Relaxed surfaces of KS9 (C2)

Miller indices refer to the conventional cell with roughly a = 11.4 Å, b = 4.6 Å, c = 20.4 Å, beta = 89.1°. A slab's termination, or an adsorbate's site, needn't be the most stable one. Unless it was free, the lattice is the bulk crystal's, which may come from another functional.

A (110) slab (6 K and 54 S atoms), relaxed in r2SCAN+rVV10 with the first 38 atoms held:
60
Lattice="6.2156 0 0 -0.6191 19.9486 0 0 0 31.2158" pbc="T T F"
S 2.515 6.412 12.04
S 1.486 16.409 12.113
S 5.572 3.169 12.156
S 2.837 13.336 12.253
S 0.517 6.534 12.572
S 1.148 14.475 12.729
S 3.62 3.332 12.799
S 3.427 5.249 13.519
S 0.168 8.306 13.544
K 0.361 11.421 13.646
S 0.666 19.783 13.646
S 0.463 3.078 13.889
S 3.927 13.186 14.006
S 2.575 19.867 14.404
S 5.03 16.549 14.571
S 0.164 1.199 14.694
K 3.346 8.276 14.792
S 3.531 11.39 14.916
S 3.035 16.613 15.076
S 2.685 18.472 15.906
S 0.825 6.359 16.3
S 3.882 3.116 16.416
S -0.204 16.356 16.373
S 1.147 13.284 16.513
S 5.043 6.482 16.831
S 5.674 14.422 16.989
S 1.93 3.279 17.059
S 1.737 5.197 17.779
S 4.693 8.254 17.804
K 4.887 11.369 17.906
S 5.192 19.731 17.906
S 4.989 3.025 18.149
S 2.238 13.133 18.266
S 0.886 19.815 18.664
S 3.34 16.497 18.831
S 4.69 1.146 18.954
K 1.656 8.223 19.052
S 1.841 11.338 19.176
S 0.853 3.32 7.882
S 4.147 6.674 7.872
S 2.227 7.158 8.321
S 5.093 3.449 8.475
S 2.276 19.922 9.039
S 4.854 5.286 9.33
S 1.959 3.139 9.598
S 4.848 0.044 9.684
S 2.206 8.624 9.746
S 1.794 1.189 10.271
S 0.554 16.615 10.289
K 5.341 8.374 10.375
S 4.756 16.811 10.675
S 4.399 18.741 11.31
S 1.351 16.581 19.334
S 1.025 18.436 20.18
S 5.777 13.126 20.521
S 4.273 16.099 20.652
S 3.979 14.148 21.095
S 5.711 9.904 21.535
K 2.806 11.045 22.099
S -0.253 11.83 22.151

A (31-3) slab (8 K and 72 S atoms), relaxed in r2SCAN+rVV10 with the first 37 atoms held:
80
Lattice="8.9801 0 0 1.1168 22.0323 0 0 0 28.9434" pbc="T T F"
S 6.078 16.749 12.381
S 3.213 21.717 12.457
S 2.752 1.626 12.719
S 8.073 16.473 12.806
S 3.051 10.703 12.969
S 6.011 20.047 12.995
S 3.445 5.238 13.119
S 3.843 12.587 13.154
S 6.05 1.616 13.306
K 6.335 10.578 13.272
S 5.455 4.917 13.5
S 8.072 1.308 13.561
S 5.387 18.21 13.668
S 9.186 12.328 14.012
S 7.481 13.53 14.141
K 8.401 6.699 14.168
S 1.181 19.377 14.202
S 2.686 6.568 14.484
S 5.55 3.139 14.596
S 8.081 15.446 14.594
S 2.57 15.497 15.051
S 8.685 20.465 15.126
S 8.224 0.374 15.388
S 4.564 15.221 15.476
S 8.523 9.451 15.639
S 2.502 18.795 15.665
S 8.917 3.985 15.789
S 9.314 11.335 15.824
K 2.826 9.326 15.941
S 2.542 0.364 15.975
S 4.564 0.056 16.23
S 1.947 3.664 16.169
S 1.878 16.958 16.338
S 5.678 11.075 16.681
K 4.893 5.447 16.838
S 3.972 12.278 16.811
S 6.653 18.125 16.871
S 4 4.387 7.706
S 2.025 8.528 7.833
S 6.011 4.015 7.995
S 3.813 7.739 8.419
S 7.157 0.086 8.559
S 3.456 5.769 9.1
S 5.596 1.067 9.471
S 0.897 8.948 9.482
S 9.567 18.202 9.606
S 6.164 3.026 9.788
S 9.6 21.536 10.02
S 2.539 17.753 10.084
S 7.006 6.709 10.52
S 0.56 2.893 10.604
K 1.278 11.701 10.56
S 8.936 19.751 10.806
S 2.581 2.579 10.895
S 8.96 6.229 10.86
S 3.75 13.619 11.368
S 1.998 14.773 11.417
K 3.102 7.902 11.546
S 4.707 20.66 11.526
S 8.948 4.35 11.904
S 2.507 16.721 11.86
S 6.245 7.727 12.132
S 8.064 5.254 17.157
S 2.069 1.892 17.279
S 4.584 14.183 17.257
S 5.198 19.207 17.828
S 8.122 14.284 17.897
S 5.888 21.133 18.042
S 4.924 8.139 18.058
S 1.121 13.929 18.341
S 8.037 17.602 18.31
S 5.656 9.996 18.442
K 8.104 8.129 18.503
S 7.458 15.809 19.123
S 1.975 9.578 19.214
K 1.03 4.351 19.374
S 9.371 10.954 19.574
S 1.115 12.795 20.07
S 0.724 6.944 20.887
S 2.171 8.382 20.853

A (001) slab (2 K and 18 S atoms), relaxed in r2SCAN+rVV10 with the first 10 atoms held:
20
Lattice="4.5831 0 0 -2.2915 5.7778 0 0 0 32.4063" pbc="T T F"
S 2.221 4.297 12.764
S 0.905 2.719 12.934
S 2.109 1.051 13.004
S 2.989 1.023 14.873
S 1.618 0.361 16.25
S -0.674 4.085 16.156
S 0.698 3.423 17.533
S -0.182 3.395 19.402
S 3.197 1.727 19.472
S 4.512 0.149 19.643
S 1.778 1.454 7.699
K -0.466 3.798 7.839
S 0.863 1.495 9.536
S 1.888 5.634 9.696
S -1.653 4.224 10.833
S 0.638 0.221 21.574
S 1.888 4.589 22.71
S 3.155 2.95 22.871
K 1.825 0.647 24.568
S -0.514 2.992 24.708

A (11-2) slab (6 K and 54 S atoms), relaxed in r2SCAN+rVV10 with the first 22 atoms held:
60
Lattice="6.2156 0 0 2.7602 21.7883 0 0 0 26.9927" pbc="T T F"
S 1.857 5.628 11.412
S 2.193 14.527 11.68
S 8.332 21.516 12.026
S 4.046 17.865 12.094
S 4.526 10.762 12.191
S 6.415 14.388 12.17
K 5.036 5.112 12.549
K 2.051 8.455 12.724
S 6.38 21.415 12.681
S 5.954 17.646 12.824
S 2.838 11.623 13.074
S 2.515 2.758 13.187
S 3.175 13.645 13.264
S 2.924 18.711 13.591
S 3.223 20.755 13.585
S 0.517 2.663 13.724
S 5.617 9.938 13.745
S 6.065 15.774 13.661
S 5.22 7.93 13.881
S 3.427 1.11 14.094
S 6.383 3.914 15.312
S 6.719 12.813 15.58
S 5.484 13.365 7.464
S 2.281 16.533 7.615
S 1.106 1.512 8.12
S 7.445 13.093 8.149
S 4.24 16.424 8.227
S 6.385 19.872 8.362
S 5.351 1.449 8.72
S 4.54 14.497 8.922
S 7.367 9.818 9.09
K 4.203 10.933 9.098
S 4.168 4.591 9.157
K 6.467 6.94 9.159
S 7.401 16.912 9.326
S 4.727 20.446 9.446
S 2.134 0.691 9.718
S 2.168 4.515 9.723
S 7.389 11.78 9.735
S 7.653 18.921 9.681
S 5.123 2.966 10.085
S 2.664 8.86 15.941
S 4.729 12.79 16.12
S 6.746 19.787 16.067
S 2.402 16.219 16.183
K 3.233 3.414 16.501
S 4.784 19.732 16.723
S 7.189 9.765 16.778
S 4.356 16.033 16.8
S 0.929 1.054 16.935
S 7.643 11.747 17.09
S 3.742 8.079 17.495
S 4.518 14.162 17.64
S 5.193 1.164 17.66
S 7.568 17.055 17.735
S 7.853 19.097 17.652
S 3.119 6.2 17.984
S 4.594 21.317 18.016
K 6.21 5.623 18.182
S 5.018 2.693 18.955

A (11-2) slab (6 K and 54 S atoms), relaxed in r2SCAN+rVV10 with the first 22 atoms held:
60
Lattice="6.2156 0 0 2.7602 21.7883 0 0 0 26.9927" pbc="T T F"
S 1.857 5.628 11.412
S 2.193 14.527 11.68
S 8.332 21.516 12.026
S 4.046 17.865 12.094
S 4.526 10.762 12.191
S 6.415 14.388 12.17
K 5.036 5.112 12.549
K 2.051 8.455 12.724
S 6.38 21.415 12.681
S 5.954 17.646 12.824
S 2.838 11.623 13.074
S 2.515 2.758 13.187
S 3.175 13.645 13.264
S 2.924 18.711 13.591
S 3.223 20.755 13.585
S 0.517 2.663 13.724
S 5.617 9.938 13.745
S 6.065 15.774 13.661
S 5.22 7.93 13.881
S 3.427 1.11 14.094
S 6.383 3.914 15.312
S 6.719 12.813 15.58
S 5.491 13.337 7.463
S 2.287 16.514 7.615
S 1.135 1.508 8.114
S 7.46 13.056 8.138
S 4.247 16.407 8.224
S 6.403 19.863 8.351
S 5.377 1.445 8.707
S 4.556 14.478 8.918
K 6.495 6.919 9.124
S 7.382 9.797 9.14
K 4.217 10.909 9.097
S 4.191 4.589 9.172
S 7.409 16.904 9.324
S 4.743 20.437 9.435
S 2.154 0.68 9.713
S 2.183 4.514 9.724
S 7.407 11.772 9.745
S 7.669 18.913 9.672
S 5.143 2.95 10.085
S 2.679 8.871 15.945
S 4.729 12.791 16.121
S 6.741 19.795 16.083
S 2.401 16.216 16.175
K 3.229 3.438 16.493
S 4.778 19.74 16.736
S 7.198 9.767 16.774
S 4.353 16.035 16.798
S 0.945 1.069 16.943
S 7.643 11.751 17.093
S 3.746 8.096 17.512
S 4.518 14.165 17.639
S 5.212 1.207 17.685
S 7.559 17.042 17.727
S 7.846 19.084 17.662
S 3.122 6.218 18.001
S 4.587 21.325 18.028
K 6.214 5.727 18.08
S 5.061 2.767 18.936

A (31-2) slab (8 K and 72 S atoms), relaxed in r2SCAN+rVV10 with the first 49 atoms held:
80
Lattice="8.9801 0 0 -2.3917 20.9509 0 0 0 31.5594" pbc="T T F"
S 5.55 3.871 12.32
S 1.878 17.799 12.287
S 6.653 19.025 12.667
K 2.826 10.179 12.866
S -0.063 4.862 13.395
S 5.678 12.008 13.377
S 3.972 13.218 13.352
S 5.176 20.221 13.445
S 8.224 1.229 13.458
S 4.573 15.175 13.557
S 1.947 4.593 13.813
S 2.542 1.294 14.041
S -0.939 15.285 14.004
K 4.893 6.446 14.249
S -1.006 18.633 14.192
S 4.564 1.021 14.333
S 1.056 15.064 14.46
S 8.158 6.356 14.579
S 2.041 2.969 15.127
S -1.63 16.897 15.094
S 5.806 11.255 15.301
S 5.014 9.363 15.357
S 3.144 18.123 15.474
K -0.682 9.277 15.673
S 5.409 3.961 16.202
S 2.169 11.107 16.184
S 0.464 12.316 16.159
S 4.715 0.327 16.265
S 1.668 19.319 16.253
S 1.064 14.274 16.364
S 7.418 3.691 16.621
S 8.013 0.393 16.849
S 4.533 14.383 16.811
S 4.465 17.731 16.999
S 1.055 0.119 17.141
K 1.384 5.544 17.056
S 6.528 14.163 17.268
S 4.65 5.454 17.387
S 7.513 2.067 17.935
S 3.842 15.995 17.901
S 2.297 10.353 18.108
S 1.506 8.461 18.165
S -0.364 17.221 18.282
K 4.789 8.375 18.48
S 7.641 10.205 18.991
S 5.936 11.414 18.966
S -1.841 18.418 19.06
S -1.185 20.376 19.073
S 6.536 13.372 19.172
S -0.458 5.899 7.569
S 0.528 2.645 7.804
S 7.32 7.253 8.396
S 2.396 2.958 8.638
S 8.092 3.851 8.573
S 1.254 19.997 9.792
S 7.96 7.953 10.167
S 2.008 0.132 10.427
K 1.049 5.616 10.393
S 4.344 6.474 10.467
S 2.479 2.122 10.55
S 6.036 2.249 11.189
S 2.617 16.255 11.154
S 6.032 5.719 11.335
S 2.46 19.589 11.406
S 8.051 1.925 11.513
S 4.592 15.969 11.66
S 3.121 7.308 11.901
S 7.56 6.979 19.596
S 1.02 13.515 19.823
S 0.985 16.861 19.802
K 5.912 4.395 19.934
S 3.009 13.272 20.273
S 7.356 8.772 20.528
S 0.365 15.199 20.832
S 3.727 6.28 20.94
K 1.146 7.76 21.233
S 4.489 9.489 21.61
S 2.594 10.491 22.075
S 3.089 12.438 22.173
S 4.324 7.616 22.382

A (31-2) slab (12 K and 108 S atoms), relaxed in r2SCAN+rVV10 with the first 52 atoms held:
120
Lattice="8.9801 0 0 -2.3917 20.9509 0 0 0 37.1743" pbc="T T F"
S 2.041 2.969 15.127
S -1.63 16.897 15.094
S 5.806 11.255 15.301
S 5.014 9.363 15.357
S 3.144 18.123 15.474
K -0.682 9.277 15.673
S 5.409 3.961 16.202
S 2.169 11.107 16.184
S 0.464 12.316 16.159
S 4.715 0.327 16.265
S 1.668 19.319 16.253
S 1.064 14.274 16.364
S 7.418 3.691 16.621
S 8.013 0.393 16.849
S 4.533 14.383 16.811
S 4.465 17.731 16.999
S 1.055 0.119 17.141
K 1.384 5.544 17.056
S 6.528 14.163 17.268
S 4.65 5.454 17.387
S 7.513 2.067 17.935
S 3.842 15.995 17.901
S 2.297 10.353 18.108
S 1.506 8.461 18.165
S -0.364 17.221 18.282
K 4.789 8.375 18.48
S 1.9 3.059 19.01
S 7.641 10.205 18.991
S 5.936 11.414 18.966
S -1.841 18.418 19.06
S -1.185 20.376 19.073
S 6.536 13.372 19.172
S 3.91 2.789 19.428
S 1.024 13.481 19.618
S 2.113 20.442 19.656
S 0.957 16.83 19.807
K 6.856 4.642 19.864
S 4.135 20.169 19.948
S 3.019 13.261 20.075
S 1.141 4.552 20.194
S 4.004 1.165 20.742
S 0.333 15.093 20.709
S 7.769 9.451 20.916
S 6.977 7.559 20.972
S 5.107 16.32 21.089
K 1.281 7.474 21.288
S 7.372 2.157 21.817
S 4.133 9.303 21.799
S 2.427 10.512 21.774
S 3.631 17.516 21.868
S 4.287 19.475 21.88
S 3.027 12.47 21.979
S -0.551 6.073 7.59
S 0.462 2.892 7.8
S 7.226 7.423 8.419
S 8.015 4.08 8.581
S 2.295 3.154 8.735
S 1.252 20.214 9.521
S 1.95 0.18 10.249
S 7.973 8.18 10.152
K 1.018 5.83 10.465
S 4.341 6.521 10.507
S 2.294 2.177 10.572
S 2.51 16.391 11.031
S 5.792 2.265 11.095
S 2.504 19.775 11.097
S 7.817 1.903 11.33
S 5.987 5.641 11.396
K 5.449 9.415 11.495
S 4.443 15.982 11.615
S 3.2 7.423 11.952
S 1.835 18.062 12.03
S 5.38 3.853 12.311
S 6.59 19.025 12.643
S 8.093 1.246 13.258
S 3.893 13.137 13.258
S -0.02 5.019 13.441
S 5.689 12.074 13.413
S 5.095 20.223 13.382
S 4.377 15.132 13.487
S 1.965 4.635 13.831
S 2.518 1.296 14.038
S -0.948 15.313 13.979
S -1.064 18.656 14.171
S 4.54 1.004 14.324
K 4.991 6.441 14.379
S 1.039 15.048 14.447
S 8.198 6.308 14.822
S 0.366 2.074 22.425
K 3.084 3.898 22.635
S 6.705 12.726 22.646
S 6.464 16.042 22.616
S -1.369 19.692 22.719
S 6.247 3.487 22.886
S 0.647 19.349 22.938
S -0.4 12.445 23.439
S 5.886 14.348 23.628
S 4.348 8.599 23.71
S 0.584 0.473 23.769
S 3.4 6.786 23.803
K 6.628 6.356 24.027
S 1.993 15.326 24.069
S 0.765 8.366 24.347
S -1.054 9.401 24.295
S 0.334 16.434 24.57
S 0.594 5.047 24.703
S 0.88 18.412 24.764
S -0.705 11.245 25.1
K 7.745 2.626 25.448
S 2.861 11.57 25.5
S 0.355 6.806 25.715
S 4.876 11.471 25.837
S 2.974 14.874 25.817
S 2.143 13.174 26.602
S 5.644 4.457 26.654
K 3.043 5.957 26.799
S 6.51 7.668 27.081
S 4.661 8.675 27.659
S 5.125 10.631 27.725
S 6.411 5.845 27.962

A (11-1) slab (6 K and 54 S atoms), relaxed in r2SCAN+rVV10 with the first 22 atoms held:
60
Lattice="6.2156 0 0 1.0705 20.4497 0 0 0 28.2834" pbc="T T F"
S 1.046 2.339 11.936
S 0.694 10.744 12.192
S 4.204 5.535 12.498
S 5.31 2.365 12.598
S 4.046 19.217 12.699
S 2.193 15.862 12.929
S 2.207 5.544 13.043
S 6.415 15.819 13.437
S 5.954 19.142 13.458
S 2.153 1.889 13.612
S 5.117 4.09 13.703
S 2.924 20.334 14.007
S 4.526 12.264 14.148
S 1.857 7.075 14.364
S 6.065 17.464 14.636
S 3.175 15.298 14.652
S 2.838 13.278 14.852
K 2.051 10.1 15.113
K 5.036 6.785 15.577
S 5.617 11.751 15.832
S 5.572 1.401 16.091
S 5.22 9.806 16.348
S 2.549 3.341 7.715
S 5.614 20.297 8.237
S 0.581 3.373 8.339
S 5.928 6.669 8.372
S 3.947 6.951 8.751
S 3.872 16.813 8.774
S 1.361 20.235 8.855
S 1.863 16.927 9.214
S 3.658 2.862 9.371
S 0.381 5.03 9.519
S 3.472 0.825 9.687
S 6.249 13.244 10.03
S 1.535 18.7 10.214
S 3.749 7.987 10.506
S 4.816 16.263 10.515
S 4.536 14.227 10.71
K 3.828 11.009 11.013
K 0.684 7.732 11.336
S 1.128 12.69 11.694
S 2.434 4.608 16.594
S 3.626 1.435 16.759
S 2.406 18.348 16.948
S 0.457 4.564 17.194
S 6.744 15.019 17.228
S 4.743 15.031 17.712
S 4.321 18.328 17.691
S 0.471 1.007 17.78
S 3.419 3.197 17.797
S 2.773 11.326 18.222
S 1.281 19.466 18.25
S 6.309 6.033 18.591
S 1.066 12.291 18.933
S 1.438 14.307 18.93
S 4.455 16.68 18.913
K 6.416 9.144 19.288
K 3.204 5.915 19.509
S 3.781 10.735 19.919
S 3.292 8.81 20.385

A (11-3) slab (6 K and 54 S atoms), relaxed in r2SCAN+rVV10 with the first 26 atoms held:
60
Lattice="6.2156 0 0 -1.7658 23.8237 0 0 0 28.2194" pbc="T T F"
S 3.578 17.398 11.92
S 0.002 14.522 12.36
S 1.209 20.84 12.414
S 2.384 10.746 12.551
S 2.781 12.75 12.746
S 1.046 0.63 12.945
S 0.339 16.485 12.877
S 3.118 20.504 13.099
S 3.547 6.55 13.305
S 5.31 0.422 13.575
S 3.228 18.521 13.618
S 0.088 21.429 14.03
K 0.51 5.855 14.342
S 0.387 23.447 14.359
S 4.204 3.429 14.587
S 0 11.488 14.914
S 3.883 15.285 15.027
S 2.207 3.247 15.101
K 3.74 9.124 15.063
S 5.117 1.654 15.212
S 1.889 15.068 15.487
S 4.528 12.193 15.927
S -0.48 18.511 15.981
S 0.694 8.417 16.118
S 1.091 10.42 16.313
S 4.865 14.156 16.444
S 2.463 16.511 7.235
S 4.513 16.172 7.643
S -0.482 19.894 7.85
K 1.401 13.649 8.195
S 1.463 19.542 8.428
S 4.55 12.89 8.678
S 1.646 17.515 8.84
S 3.662 23.341 8.987
S 4.699 14.884 9.225
S 2.882 2.96 9.41
S 4.649 20.244 9.573
S 0.916 2.81 10.003
S -1.241 22.204 10.104
S 2.027 23.73 10.188
S 3.93 1.86 10.826
S -0.332 5.816 10.922
K 2.048 8.061 11.14
S 1.704 13.843 11.37
S 3.901 5.611 11.521
S -0.64 17.607 11.465
S 0.684 4.094 11.594
K -0.791 11.577 11.654
S 1.826 4.417 16.708
S 1.437 18.193 16.657
S 3.663 21.994 16.693
S 1.578 16.213 17.184
S 1.7 21.776 17.317
S 4.578 18.943 17.623
S 2.042 0.905 17.708
S -1.428 20.947 18.059
S 0.245 1.12 18.648
S 1.33 23.175 18.749
K 3.497 3.265 19.214
S 0.356 2.538 20.088

A (10-1) slab (6 K and 54 S atoms), relaxed in r2SCAN+rVV10 with the first 34 atoms held:
60
Lattice="4.5831 0 0 0 23.3935 0 0 0 32.0252" pbc="T T F"
S 3.909 3.515 11.986
S 3.197 7.574 12.264
S 0.648 10.146 12.448
S 3.117 19.619 12.707
S 4.179 11.852 13.043
S 1.838 14.338 13.439
S 4.512 8.544 13.521
S 2.221 0.511 13.578
S 4.129 18.111 13.66
S 1.888 20.597 14.056
S 0.825 12.83 14.392
S 2.94 22.303 14.651
S 0.905 1.481 14.834
S 1.618 5.541 15.113
S 2.989 4.02 15.267
K 4.118 15.56 15.461
S 2.109 9.662 15.805
S 2.109 2.412 16.22
K 4.118 19.908 16.564
S 2.989 8.054 16.758
S 1.618 6.534 16.912
S 0.905 10.593 17.191
S 2.94 13.165 17.375
S 0.825 22.637 17.633
S 1.888 14.871 17.97
S 2.221 11.563 18.447
S 4.129 17.357 18.365
S 4.512 3.53 18.505
S 1.838 21.129 18.587
S 4.179 0.222 18.982
S 3.117 15.849 19.319
S 0.648 1.928 19.577
S 3.197 4.5 19.761
S 3.909 8.559 20.039
S 4.157 15.796 8.447
S 4.139 20.65 8.52
S 3.045 17.461 8.616
S 4.437 18.893 9.473
S 2.915 21.808 9.725
S 0.444 0.937 10.179
S 3.697 2.505 10.197
S 4.251 14.926 10.316
K 1.964 12.889 10.713
S 4.308 6.619 10.821
S 4.161 22.699 11.104
K 1.81 16.932 11.631
S 0.693 5.02 11.688
S 0.693 7.054 20.338
K 1.81 18.535 20.394
S 4.161 12.768 20.921
S 4.308 5.455 21.204
K 1.964 22.578 21.312
S 4.251 20.541 21.709
S 3.697 9.569 21.828
S 0.444 11.137 21.846
S 2.915 13.659 22.301
S 4.437 16.575 22.553
S 3.045 18.007 23.41
S 4.139 14.817 23.505
S 4.157 19.671 23.578

A (110) slab (12 K and 108 S atoms), relaxed in r2SCAN+rVV10 with the first 48 atoms held:
120
Lattice="12.4312 0 0 -0.6191 19.9486 0 0 0 28.4131" pbc="T T F"
S 2.515 6.412 12.04
S 8.73 6.412 12.04
S 1.486 16.409 12.113
S 7.701 16.409 12.113
S 5.572 3.169 12.156
S 11.787 3.169 12.156
S 2.837 13.336 12.253
S 9.052 13.336 12.253
S 0.517 6.534 12.572
S 6.733 6.534 12.572
S 1.148 14.475 12.729
S 7.364 14.475 12.729
S 3.62 3.332 12.799
S 9.835 3.332 12.799
S 3.427 5.249 13.519
S 9.643 5.249 13.519
S 0.168 8.306 13.544
S 6.383 8.306 13.544
K 0.361 11.421 13.646
K 6.576 11.421 13.646
S 0.666 19.783 13.646
S 6.882 19.783 13.646
S 0.463 3.078 13.889
S 6.678 3.078 13.889
S 3.927 13.186 14.006
S 10.143 13.186 14.006
S 2.575 19.867 14.404
S 8.791 19.867 14.404
S 5.03 16.549 14.571
S 11.245 16.549 14.571
S 0.164 1.199 14.694
S 6.38 1.199 14.694
K 3.346 8.276 14.792
K 9.562 8.276 14.792
S 3.531 11.39 14.916
S 9.746 11.39 14.916
S 3.035 16.613 15.076
S 9.251 16.613 15.076
S 2.685 18.472 15.906
S 8.901 18.472 15.906
S 0.825 6.359 16.3
S 7.041 6.359 16.3
S 3.882 3.116 16.416
S 10.098 3.116 16.416
S -0.204 16.356 16.373
S 6.012 16.356 16.373
S 1.147 13.284 16.513
S 7.363 13.284 16.513
K 2.868 10.265 6.867
S -0.312 10.388 7.188
S 4.873 12.789 7.489
S 4.728 6.692 7.779
S 0.583 12.092 7.809
S 7.14 3.136 7.892
S 0.883 3.788 7.987
S 10.122 7.047 8.044
S 2.79 7.291 8.125
S 5.195 3.458 8.511
K 9.516 11.481 8.518
S 11.319 3.891 8.587
S 3.517 13.463 8.681
S 6.145 11.463 8.796
S 8.571 19.761 8.894
S 2.84 0.159 9.032
S 9.125 8.354 9.215
S 5.218 5.345 9.3
S 10.916 5.643 9.504
S 2.837 8.805 9.504
S 10.525 19.916 9.515
S 8.241 2.906 9.604
S 4.793 0.089 9.698
S 2.009 3.402 9.66
S 0.972 11.94 9.855
S 8.074 0.935 10.198
S 1.762 1.427 10.239
K -0.223 8.648 10.181
K 5.898 8.53 10.312
S 0.613 16.562 10.254
S 6.741 16.638 10.296
S 5.359 11.733 10.568
S 11.028 16.782 10.608
S 4.72 16.819 10.656
S 11.629 11.722 10.787
S 10.707 18.732 11.189
S 4.32 18.744 11.3
S 5.037 6.52 16.882
S 11.275 6.492 16.872
S 5.646 14.369 16.867
S 11.881 14.431 16.965
S 1.966 3.311 17.126
S 8.166 3.28 17.094
S 4.757 8.445 17.614
S 7.948 5.217 17.775
S 1.781 5.25 17.796
S 5.681 19.65 17.828
S 10.953 8.256 17.879
K 10.985 11.458 17.946
S 11.536 19.706 17.96
S 5.046 2.841 18.107
S 11.244 2.986 18.132
S 2.09 13.118 18.333
S 8.437 13.252 18.281
S 1.037 19.926 18.611
S 4.846 0.877 18.699
K 1.691 8.391 18.945
K 7.893 8.476 18.91
S 3.333 16.236 18.896
S 10.966 1.121 18.956
K 4.856 11.944 19.213
S 7.201 19.456 19.196
S 1.473 11.452 19.323
S 8.025 11.565 19.355
S 4.82 8.568 19.641
S 7.126 16.21 19.584
S 1.418 16.745 19.606
S 9.296 16.259 19.726
S 1.363 18.696 20.24
S 4.347 15.258 20.282
S 6.586 17.937 20.472
S 9.904 17.871 20.569

A (110) slab (12 K and 108 S atoms), relaxed in r2SCAN+rVV10 with the first 48 atoms held:
120
Lattice="12.4312 0 0 -0.6191 19.9486 0 0 0 28.4131" pbc="T T F"
S 2.515 6.412 12.04
S 8.73 6.412 12.04
S 1.486 16.409 12.113
S 7.701 16.409 12.113
S 5.572 3.169 12.156
S 11.787 3.169 12.156
S 2.837 13.336 12.253
S 9.052 13.336 12.253
S 0.517 6.534 12.572
S 6.733 6.534 12.572
S 1.148 14.475 12.729
S 7.364 14.475 12.729
S 3.62 3.332 12.799
S 9.835 3.332 12.799
S 3.427 5.249 13.519
S 9.643 5.249 13.519
S 0.168 8.306 13.544
S 6.383 8.306 13.544
K 0.361 11.421 13.646
K 6.576 11.421 13.646
S 0.666 19.783 13.646
S 6.882 19.783 13.646
S 0.463 3.078 13.889
S 6.678 3.078 13.889
S 3.927 13.186 14.006
S 10.143 13.186 14.006
S 2.575 19.867 14.404
S 8.791 19.867 14.404
S 5.03 16.549 14.571
S 11.245 16.549 14.571
S 0.164 1.199 14.694
S 6.38 1.199 14.694
K 3.346 8.276 14.792
K 9.562 8.276 14.792
S 3.531 11.39 14.916
S 9.746 11.39 14.916
S 3.035 16.613 15.076
S 9.251 16.613 15.076
S 2.685 18.472 15.906
S 8.901 18.472 15.906
S 0.825 6.359 16.3
S 7.041 6.359 16.3
S 3.882 3.116 16.416
S 10.098 3.116 16.416
S -0.204 16.356 16.373
S 6.012 16.356 16.373
S 1.147 13.284 16.513
S 7.363 13.284 16.513
S 0.26 10.422 7.255
S 0.305 12.411 7.607
S 7.138 3.326 7.858
S 4.942 6.999 7.928
K 3.233 11.244 7.943
S 0.983 3.837 8.024
S 10.212 6.959 8.028
K 9.839 11.259 8.139
S 5.834 13.829 8.052
S 3.096 7.868 8.239
S 5.178 3.654 8.446
S 11.399 3.857 8.558
S 4.115 14.136 8.881
S 8.529 19.87 8.94
S 2.869 0.191 8.992
S 9.363 8.36 9.214
S 6.808 12.277 9.279
S 5.196 5.484 9.357
S 10.941 5.57 9.516
S 11.098 0.022 9.585
S 4.828 0.181 9.631
S 8.232 3.061 9.569
S 2.041 3.404 9.729
S 0.465 12.805 9.686
S 3.19 8.949 9.965
K 0.02 8.562 10.085
S 8.033 1.101 10.196
S 1.775 1.413 10.228
K 6.343 8.655 10.329
S 0.62 16.624 10.259
S 6.72 16.676 10.316
S 5.43 11.726 10.559
S 11.025 16.805 10.585
S 11.636 11.608 10.688
S 4.716 16.951 10.71
S 10.653 18.73 11.221
S 4.385 18.914 11.288
S 5.039 6.53 16.886
S 11.275 6.494 16.871
S 5.647 14.371 16.875
S 11.885 14.433 16.972
S 1.966 3.311 17.128
S 8.165 3.28 17.092
S 4.765 8.461 17.609
S 1.78 5.25 17.797
S 7.949 5.217 17.774
S 5.644 19.638 17.845
S 10.956 8.258 17.88
K 10.986 11.458 17.936
S 11.558 19.709 17.926
S 5.052 2.85 18.106
S 11.241 2.975 18.132
S 2.104 13.113 18.326
S 8.443 13.251 18.276
S 1.047 19.927 18.607
S 4.842 0.897 18.728
S 10.968 1.098 18.932
K 1.699 8.393 18.94
K 7.892 8.479 18.905
S 3.331 16.231 18.898
S 7.202 19.456 19.172
S 1.476 11.461 19.325
K 4.88 11.995 19.291
S 8.039 11.564 19.352
S 4.822 8.591 19.636
S 7.167 16.208 19.585
S 1.397 16.731 19.557
S 9.349 16.262 19.67
S 1.347 18.673 20.223
S 4.303 15.249 20.312
S 6.644 17.934 20.475
S 9.961 17.874 20.51
